Relaxed structures: amorphous Si29Sb22Te49

A learned potential made each cell by melting and quenching, and DFT then relaxed it at 0 K.

A cell of the glass, with its volume free (22 Sb, 29 Si and 49 Te atoms), relaxed in r2SCAN+rVV10:
100
Lattice="14.9366 0 0 0 14.9366 0 0 0 14.9366" pbc="T T T"
Te 9.203 0.712 0.343
Si 10.95 3.898 0.403
Te 5.527 14.473 0.366
Te 12.767 5.674 0.574
Te 13.405 0.803 0.693
Si 14.902 4.238 0.721
Si 6.404 7.284 0.804
Te 5.282 3.437 1.085
Si 7.206 5.09 1.055
Sb 3.532 10.836 1.188
Si 8.348 8.482 1.444
Te 11.087 12.636 1.406
Te 13.35 9.161 1.45
Te 0.558 12.771 1.875
Sb 4.362 8.143 2.174
Te 7.538 10.724 2.319
Sb 5.05 12.923 2.649
Si 10.316 3.535 2.655
Sb 2.732 5.488 2.701
Si 9.822 1.197 2.8
Te 0.881 3.222 2.824
Si 12.302 10.94 2.848
Si 8.449 4.913 3.022
Sb 2.813 14.718 3.271
Si 8.766 7.23 3.462
Si 11.039 14.142 3.481
Si 14.063 12.037 3.832
Te 0.745 7.182 3.883
Te 12.378 4.201 4.048
Te 7.708 0.728 4.129
Te 11.166 7.601 4.193
Sb 2.406 10.674 4.383
Si 8.855 11.125 4.444
Sb 6.81 3.597 4.517
Si 10.937 10.156 4.56
Si 5.018 7.889 4.733
Si 9.198 13.429 4.756
Te 4.064 1.735 4.881
Si 12.924 13.762 4.86
Te 4.253 5.514 5.293
Si 7.326 7.888 5.278
Te 14.314 0.813 5.51
Te 14.811 10.309 5.548
Te 2.229 13.23 5.596
Sb 11.778 1.984 5.738
Te 3.843 9.384 6.431
Te 7.674 10.14 6.412
Sb 1.549 6.56 6.53
Te 1.213 3.662 6.728
Te 8.46 4.098 6.784
Sb 11.499 5.768 6.767
Si 12.096 12.94 6.923
Te 11.754 10.427 6.962
Si 7.68 6.499 7.213
Te 9.782 13.952 7.182
Sb 3.754 0.622 7.485
Te 6.248 14.21 7.489
Sb 13.761 7.324 7.681
Te 12.077 3.229 8.315
Te 9.645 7.532 8.535
Te 4.548 3.107 8.628
Si 14.658 3.662 8.689
Te 5.702 6.699 8.749
Te 13.673 13.842 8.783
Sb 7.151 2.543 9.519
Te 0.638 10.258 9.549
Si 14.385 5.756 9.622
Si 5.777 13.104 9.725
Te 3.279 13.134 9.831
Te 6.307 10.656 9.879
Sb 9.149 10.78 10.242
Te 0.625 2.085 10.418
Si 14.228 12.118 10.548
Te 1.556 6.659 10.727
Sb 6.683 5.134 10.878
Te 9.312 13.469 11.134
Sb 9.246 6.484 11.209
Te 12.791 5.08 11.499
Si 0.25 8.723 11.505
Si 6.868 13.954 11.624
Te 12.674 8.312 11.747
Te 12.212 11.107 11.782
Te 11.671 1.37 12.001
Si 13.801 2.749 12.102
Te 6.509 1.433 12.16
Te 0.334 13.557 12.409
Sb 8.215 8.98 12.464
Sb 3.251 13.515 12.65
Sb 4.332 10.879 13.315
Te 5.247 7.105 13.532
Sb 3.77 4.286 13.747
Te 1.146 9.511 13.721
Sb 6.722 12.433 13.777
Te 2.225 1.645 14.133
Te 8.87 4.692 14.063
Si 14.811 2.426 14.238
Si 11.367 1.749 14.488
Te 10.137 8.748 14.579
Sb 14.047 11.335 14.674
Te 1.651 5.956 14.776

A cell of the glass, with its volume free (22 Sb, 29 Si and 49 Te atoms), relaxed in r2SCAN+rVV10:
100
Lattice="14.9692 0 0 0 14.9692 0 0 0 14.9692" pbc="T T T"
Te 10.18 3.179 0.121
Si 3.684 5.866 0.211
Si 1.954 13.563 0.225
Sb 6.173 13.657 0.241
Si 10.543 8.793 0.496
Si 8.991 1.068 0.718
Sb 6.224 8.472 0.67
Te 11.783 12.895 0.935
Te 2.211 4.022 1.089
Te 13.066 9.07 1.09
Te 5.964 5.69 1.225
Te 2.43 7.88 1.182
Te 0.288 0.231 1.318
Sb 0.176 6.099 1.316
Te 6.562 1.424 1.526
Te 3.776 12.627 1.687
Sb 7.476 11.983 2.288
Si 9.864 13.003 2.641
Si 13.443 13.928 2.561
Te 0.731 10.597 2.693
Si 9.83 0.328 2.807
Te 9.604 9.278 2.818
Te 10.859 5.692 2.903
Si 12.082 9.217 3.444
Si 12.012 0.429 3.775
Si 14.33 12.239 3.897
Sb 12.635 2.903 4.197
Te 14.887 6.404 4.177
Sb 7.815 1.179 4.286
Si 12.486 7.083 4.254
Te 6.173 13.659 4.3
Te 3.64 6.552 4.451
Si 12.558 11.054 4.833
Si 10.63 12.33 4.752
Te 1.527 2.82 4.896
Te 7.707 6.41 5.138
Si 9.994 5.394 5.244
Sb 2.769 11.516 5.305
Te 5.625 9.809 5.483
Te 0.66 13.446 5.657
Te 10.295 2.951 5.837
Te 5.251 3.228 5.911
Si 3.088 4.537 5.857
Te 8.915 11.051 6.042
Te 11.52 14.349 6.036
Si 3.985 8.184 6.377
Sb 14.304 3.461 6.531
Si 7.237 12.858 6.531
Te 11.624 6.775 6.622
Te 3.993 0.19 6.913
Si 6.424 5.218 6.97
Te 1.865 9.398 7.026
Te 12.749 10.309 7.259
Te 8.182 0.094 7.446
Sb 3.21 12.626 7.927
Si 4.853 6.704 7.982
Si 2.98 5.305 8.081
Te 0.188 1.346 8.201
Sb 5.808 11.536 8.295
Si 5.878 0.512 8.564
Te 8.272 8.179 8.741
Sb 13.617 12.651 8.697
Te 7.825 4.129 8.777
Te 0.773 6.27 8.819
Te 11.389 1.193 9.403
Te 3.428 3.179 9.408
Si 6.002 2.578 9.727
Te 9.291 12.136 9.8
Sb 5.776 7.989 10.063
Si 13.697 1.723 10.211
Te 14.954 10.608 10.25
Te 5.659 13.769 10.37
Si 9.275 9.722 10.454
Te 11.522 8.642 10.684
Sb 11.7 12.996 10.961
Te 11.443 4.853 11.093
Si 0.599 5.217 11.15
Sb 2.225 14.69 11.072
Si 13.683 3.809 11.428
Sb 2.224 11.825 11.601
Sb 10.193 2.365 11.754
Te 14.405 14.815 11.797
Sb 6.48 5.848 11.944
Sb 2.893 8.136 11.852
Te 6.2 2.219 12.103
Sb 2.643 3.833 12.087
Sb 12.692 10.588 12.31
Si 8.144 9.69 12.525
Si 4 5.984 12.812
Te 0.355 7.163 12.78
Te 6.123 11.197 12.806
Si 7.518 7.699 13.537
Te 3.248 0.163 13.674
Te 8.903 14.589 13.684
Sb 11.973 1.328 13.813
Te 14.038 3.294 13.858
Te 9.882 10.807 14.013
Te 0.674 11.762 13.969
Sb 3.941 9.692 14.169
Te 9.736 6.722 14.282

A cell of the glass, with its volume free (22 Sb, 29 Si and 49 Te atoms), relaxed in r2SCAN+rVV10:
100
Lattice="15.0167 0 0 0 15.0167 0 0 0 15.0167" pbc="T T T"
Sb 5.281 1.813 0.083
Te 8.978 10.341 0.059
Si 3.608 12.957 0.102
Si 9.528 2.526 0.252
Si 4.923 5.804 0.281
Te 1.691 14.729 0.447
Te 8.892 4.97 0.546
Si 12.058 14.703 0.563
Sb 15 2.943 0.66
Te 11.794 8.253 0.851
Si 13.09 12.668 0.916
Si 7.701 1.231 1.076
Sb 8.116 13.69 1.247
Sb 6.755 7.33 1.342
Si 13.273 1.311 1.735
Sb 1.131 7.048 1.837
Te 4.575 3.916 1.933
Si 0.124 13.201 1.905
Te 4.973 9.382 2.005
Te 1.185 10.888 2.138
Si 10.466 14.161 2.175
Sb 3.807 0.621 2.319
Te 11.204 2.818 2.289
Te 4.771 13.011 2.315
Te 11.543 11.905 2.801
Sb 1.113 4.328 2.904
Te 7.659 1.741 3.572
Si 10.095 0.913 3.731
Sb 11.113 7.05 3.671
Te 14.123 14.815 3.68
Te 13.429 8.638 3.92
Te 9.076 9.068 3.999
Te 13.739 4.546 4.439
Te 6.443 5.784 4.904
Te 2.966 8.667 5.237
Te 3.032 14.467 5.501
Sb 1.24 1.625 5.667
Si 8.218 7.463 5.755
Te 14.906 11.779 5.849
Te 6.809 12.021 5.78
Sb 9.035 13.939 5.806
Te 11.209 1.298 5.871
Te 3.347 3.541 6.003
Si 14.133 8.096 6.267
Si 14.581 5.774 6.493
Si 0.943 9.54 6.458
Te 10.261 6.236 6.553
Si 1.808 5.222 7.091
Si 5.449 6.417 7.13
Si 1.442 13.361 7.141
Si 3.217 7.091 7.201
Te 7.543 0.779 7.296
Te 6.767 8.52 7.549
Sb 12.418 9.374 7.708
Sb 5.709 13.649 7.755
Te 10.774 12.996 7.873
Te 0.247 0.358 8.072
Te 13.151 4.865 8.305
Sb 8.97 10.813 8.537
Si 1.389 9.9 8.712
Te 2.777 12.037 8.823
Te 5.959 5.014 9.16
Te 1.383 4.222 9.373
Sb 11.615 7.28 9.466
Te 3.03 8.168 9.486
Te 11.474 1.592 9.617
Si 14.19 9.924 9.568
Te 4.764 1.433 9.855
Si 3.85 3.819 9.903
Te 7.029 12.3 9.989
Te 13.7 12.374 10.071
Sb 9.319 14.696 10.088
Te 9.916 9.583 10.842
Te 9.39 4.999 11.197
Te 13.766 8.164 11.289
Sb 2.882 0.104 11.476
Si 11.123 3.196 11.501
Te 13.486 3.97 11.967
Sb 10.657 12.884 12.037
Si 3.635 4.338 12.177
Te 8.007 1.208 12.269
Te 1.602 11.433 12.495
Si 14.346 12.549 12.5
Te 14.125 0.09 12.717
Te 1.954 6.197 12.657
Te 5.283 9.658 12.833
Te 2.23 2.399 12.99
Si 10.271 1.814 13.153
Te 5.891 4.842 13.177
Te 4.921 13.944 13.185
Si 11.618 14.925 13.333
Sb 10.352 6.338 13.554
Sb 8.241 12.616 13.6
Sb 7.627 8.297 13.717
Te 12.951 11.045 14.013
Sb 12.851 4.692 14.591
Sb 14.177 7.226 14.778
Si 3.801 9.135 14.81
Si 2.91 6.945 14.887
Si 2.37 10.998 14.889

A cell of the glass, with its volume free (22 Sb, 29 Si and 49 Te atoms), relaxed in r2SCAN+rVV10:
100
Lattice="14.8597 0 0 0 14.8597 0 0 0 14.8597" pbc="T T T"
Te 7.51 0.92 0.045
Sb 1.661 3.859 0.325
Si 9.688 4.803 0.353
Te 14.518 1.868 0.689
Te 8.877 7.185 0.777
Te 11.424 14.68 0.766
Si 5.573 2.35 0.89
Sb 4.928 9.04 0.966
Te 2.76 10.925 1.253
Te 6.298 4.694 1.413
Te 0.199 7.563 1.568
Te 10.216 10.563 1.562
Te 6.303 12.186 2.185
Si 7.022 14.585 2.213
Te 12.455 7.048 2.414
Sb 0.217 12.563 2.473
Te 10.24 3.738 2.619
Sb 1.598 0.208 2.732
Te 2.848 3.985 2.885
Sb 12.308 13.131 3.05
Te 5.111 1.179 3.07
Sb 12.632 9.7 3.331
Te 9.084 14.358 3.686
Si 9.164 10.363 3.77
Te 13.752 3.636 3.871
Te 7.16 8.765 3.89
Si 1.001 7.271 3.969
Te 3.496 7.784 4.132
Sb 3.432 11.052 4.08
Sb 9.725 6.16 4.218
Si 7.85 12.197 4.19
Si 0.991 4.932 4.3
Si 14.849 1.395 4.482
Sb 7.926 2.646 4.688
Te 3.031 13.822 5.006
Sb 0.895 11.756 5.209
Te 12.926 14.819 5.235
Sb 7.16 5.317 5.435
Te 14.561 8.732 5.536
Te 10.882 9.855 5.527
Te 6.418 0.707 6.272
Te 11.499 5.924 6.367
Sb 10.14 2.199 6.541
Si 1.629 4.282 6.455
Te 6.811 12.062 6.488
Te 1.177 1.819 6.705
Sb 6.869 9.207 6.679
Te 4.072 4.662 7.033
Sb 3.99 8.339 7.021
Te 3.087 10.908 7.77
Si 10.163 4.402 7.891
Si 8.259 1.138 7.976
Te 0.236 5.731 7.982
Te 7.834 5.442 8.157
Te 10.912 12.559 8.193
Sb 4.43 2.106 8.283
Te 0.365 13.82 8.807
Te 12.751 1.857 9.242
Te 0.584 9.642 9.181
Sb 4.534 13.676 9.223
Si 9.329 14.307 9.207
Te 12.63 8.118 9.281
Sb 6.98 2.663 9.743
Si 11.455 4.003 9.875
Si 1.717 5.17 9.978
Te 2.282 2.508 10.249
Te 8.982 9.201 10.185
Te 6.28 11.48 10.173
Si 14.536 11.857 10.239
Si 2.315 14.662 10.239
Te 3.471 7.094 10.343
Si 12.133 11.883 10.375
Si 10.837 0.652 10.54
Si 12.57 5.961 10.712
Si 7.887 13.319 10.759
Si 11.298 9.693 10.881
Te 6.085 0.26 11.239
Sb 8.709 6.245 11.665
Sb 1.593 8.531 11.84
Si 11.429 13.618 11.828
Te 14.792 5.436 11.854
Sb 10.825 2.742 12.113
Si 0.807 12.184 12.305
Te 2.979 10.932 12.359
Si 1.528 14.415 12.414
Te 4.546 3.97 12.483
Si 11.2 6.609 12.519
Sb 14.36 1.169 12.793
Te 9.232 12.821 12.842
Sb 8.358 3.709 13.195
Te 11.901 8.924 13.211
Te 6.432 9.562 13.426
Si 7.284 7.21 13.642
Si 12.859 14.016 13.646
Si 5.422 5.747 14.132
Te 13.931 11.754 14.098
Te 3.407 14.709 14.086
Si 3.702 2.38 14.334
Te 12.076 5.058 14.327
Te 3.292 7.115 14.576

A cell of the glass, with its volume free (22 Sb, 29 Si and 49 Te atoms), relaxed in r2SCAN+rVV10:
100
Lattice="15.0405 0 0 0 15.0405 0 0 0 15.0405" pbc="T T T"
Sb 1.803 9.766 0.113
Si 12.616 9.889 0.084
Si 14.321 13.246 0.209
Te 10.853 11.634 0.641
Si 2.033 0.872 0.733
Te 5.869 9.667 0.691
Si 14.583 10.973 0.802
Te 3.504 6.427 0.949
Si 7.932 8.202 1.13
Te 11.531 4.298 1.244
Te 7.387 13.454 1.326
Si 3.269 13.923 1.261
Si 0.096 14.925 1.647
Te 7.319 5.823 1.893
Te 12.545 8.137 1.922
Sb 5.456 2.124 2.343
Si 5.31 14.501 2.358
Sb 11.363 14.985 2.474
Te 2.643 2.473 2.584
Te 13.692 1.587 2.777
Te 9.308 1.874 2.772
Te 0.563 6.379 2.939
Si 14.068 9.986 2.869
Sb 4.82 7.921 2.978
Te 9.064 9.388 3.037
Sb 6.813 11.196 2.953
Te 1.558 13.349 3.058
Te 2.889 10.002 3.336
Si 0.743 8.726 3.862
Te 13.072 11.569 4.563
Te 5.215 13.65 4.77
Te 4.089 5.806 5.024
Si 9.052 0.911 5.113
Te 5.902 2.663 5.08
Te 9.716 5.026 5.125
Te 10.734 14.083 5.129
Si 1.598 6.061 5.236
Si 6.806 0.385 5.634
Sb 13.093 4.943 5.778
Sb 0.399 11.987 6.081
Te 0.713 8.199 6.326
Te 0.734 4.025 6.398
Sb 12.452 2.193 6.521
Te 0.014 14.779 6.498
Te 11.056 8.705 6.566
Te 6.961 10.343 6.672
Sb 9.635 2.775 6.924
Si 9.562 6.728 7.022
Sb 2.745 0.076 7.251
Sb 4.141 4.572 7.741
Sb 7.128 7.421 7.742
Sb 9.244 12.29 7.661
Te 6.369 0.379 8.139
Te 6.843 4.5 8.199
Si 12.822 5.179 8.389
Te 14.092 11.192 8.437
Te 3.454 10.871 8.774
Te 3.233 6.925 8.932
Si 5.979 11.164 8.864
Sb 10.522 10.048 9.021
Si 7.161 13.168 8.961
Te 10.418 5.481 9.078
Si 2.536 13.181 9.072
Te 13.247 2.831 9.199
Te 10.45 14.314 9.617
Sb 2.091 1.615 9.708
Te 14.098 6.895 9.79
Si 0.431 12.625 9.947
Sb 1.297 5.228 10.053
Sb 8.627 8.197 10.123
Te 4.386 3.113 10.552
Te 14.392 14.823 10.724
Si 6.964 10.048 10.755
Si 8.323 13.781 10.867
Te 3.488 14.474 11.107
Te 7.608 5.02 11.635
Sb 12.564 11.753 11.852
Si 0.178 11.593 12.02
Te 7.472 0.81 12.056
Sb 10.11 1.841 12.148
Te 5.272 8.623 12.096
Te 1.308 9.41 12.324
Te 8.251 11.666 12.295
Te 11.679 5.234 12.421
Si 1.277 14.928 12.414
Si 3.19 3.522 12.807
Te 2.012 5.741 12.792
Te 12.288 9.095 12.775
Si 6.85 6.883 13.127
Te 14.275 2.506 13.39
Si 1.655 1.857 13.628
Si 0.981 13.038 13.668
Sb 9.533 4.155 13.929
Te 9.011 8.007 13.935
Si 12.238 13.098 14.13
Te 5.272 3.35 14.253
Te 10.563 15.007 14.267
Sb 3.307 12.144 14.354
Sb 13.523 5.067 14.567
Si 5.701 5.784 14.949

A cell of the glass, with its volume free (22 Sb, 29 Si and 49 Te atoms), relaxed in r2SCAN+rVV10:
100
Lattice="14.9653 0 0 0 14.9653 0 0 0 14.9653" pbc="T T T"
Si 10.599 14.286 0.001
Te 8.45 6.331 0.084
Te 13.641 6.755 0.142
Te 4.172 12.439 0.147
Te 14.926 10.484 0.284
Sb 1.643 5.038 0.381
Si 12.489 13.276 0.954
Te 11.967 3.215 1.089
Te 7.715 2.489 1.235
Te 4.227 4.248 1.257
Te 6.241 8.945 1.362
Te 8.628 14.092 1.642
Sb 8.872 11.221 1.703
Si 8.308 4.789 2.076
Te 11.667 11.248 2.221
Te 13.363 0.07 2.549
Te 2.84 0.572 2.471
Te 0.493 4.023 2.86
Sb 4.135 10.101 2.892
Si 2.872 3.033 3.003
Te 1.419 7.943 3.272
Te 10.336 5.011 3.589
Te 6.478 5.632 3.55
Te 5.518 12.463 3.658
Te 1.304 12.211 3.857
Sb 14.576 9.93 4.184
Sb 10.59 1.49 4.511
Te 6.651 0.558 4.661
Sb 13.835 13.369 4.77
Te 8.842 9.041 5.017
Sb 3.867 0.324 5.112
Te 4.537 8.486 5.132
Te 13.029 2.746 5.239
Te 12.973 6.897 5.245
Sb 0.737 6.067 5.26
Te 3.676 3.173 5.38
Sb 8.513 6.196 5.464
Te 10.496 13.783 5.584
Si 6.62 9.566 6.118
Si 6.035 11.885 6.086
Sb 14.883 0.804 6.171
Si 6.899 14.073 6.762
Te 9.274 2.33 6.914
Sb 0.154 10.353 7.002
Te 3.825 11.441 7.262
Si 9.059 14.819 7.402
Si 12.417 7.678 7.616
Te 6.055 5.923 7.695
Te 12.354 10.215 7.66
Te 1.053 3.586 7.865
Te 1.221 7.801 7.876
Si 6.605 8.408 8.175
Te 5.311 0.304 8.382
Te 13.2 0.593 8.408
Te 10.406 6.448 8.448
Te 1.395 13.606 8.557
Te 7.355 11.552 9.04
Si 3.847 13.296 8.965
Sb 13.573 4.428 9.087
Si 14.065 7.064 9.117
Sb 8.928 9.002 9.217
Sb 4.053 6.113 9.706
Te 10.092 14.212 9.663
Sb 4.949 8.904 10.123
Te 8.31 2.462 10.216
Sb 1.985 2.356 10.289
Sb 0.094 0.098 10.579
Sb 7.696 5.101 10.982
Si 13.832 8.514 11.044
Te 0.698 10.346 10.983
Si 0.136 3.951 11.15
Sb 11.558 9.854 11.235
Si 6.741 12.362 11.325
Te 4.177 12.74 11.379
Sb 7.351 8.319 11.637
Si 8.481 14.012 11.661
Sb 12.473 12.511 11.939
Te 5.129 4.735 11.975
Te 1.53 5.889 12.034
Te 11.282 5.3 12.137
Si 7.772 1.234 12.344
Te 12.464 1.362 12.355
Si 7.103 10.607 12.862
Si 14.805 7.536 12.958
Si 14.163 3.093 13.083
Si 10.11 12.973 13.073
Si 9.038 4.739 13.203
Si 1.167 9.434 13.308
Te 5.417 1.136 13.35
Te 0.985 13.936 13.554
Te 3.497 8.549 13.812
Te 10.673 9.049 13.787
Si 8.91 2.514 13.957
Si 9.13 11.027 14.023
Si 12.74 4.625 14.096
Si 13.956 12.59 14.156
Sb 6.51 13.714 14.298
Si 10.971 1.571 14.405
Te 1.193 2.326 14.402
Si 5.301 10.261 14.388
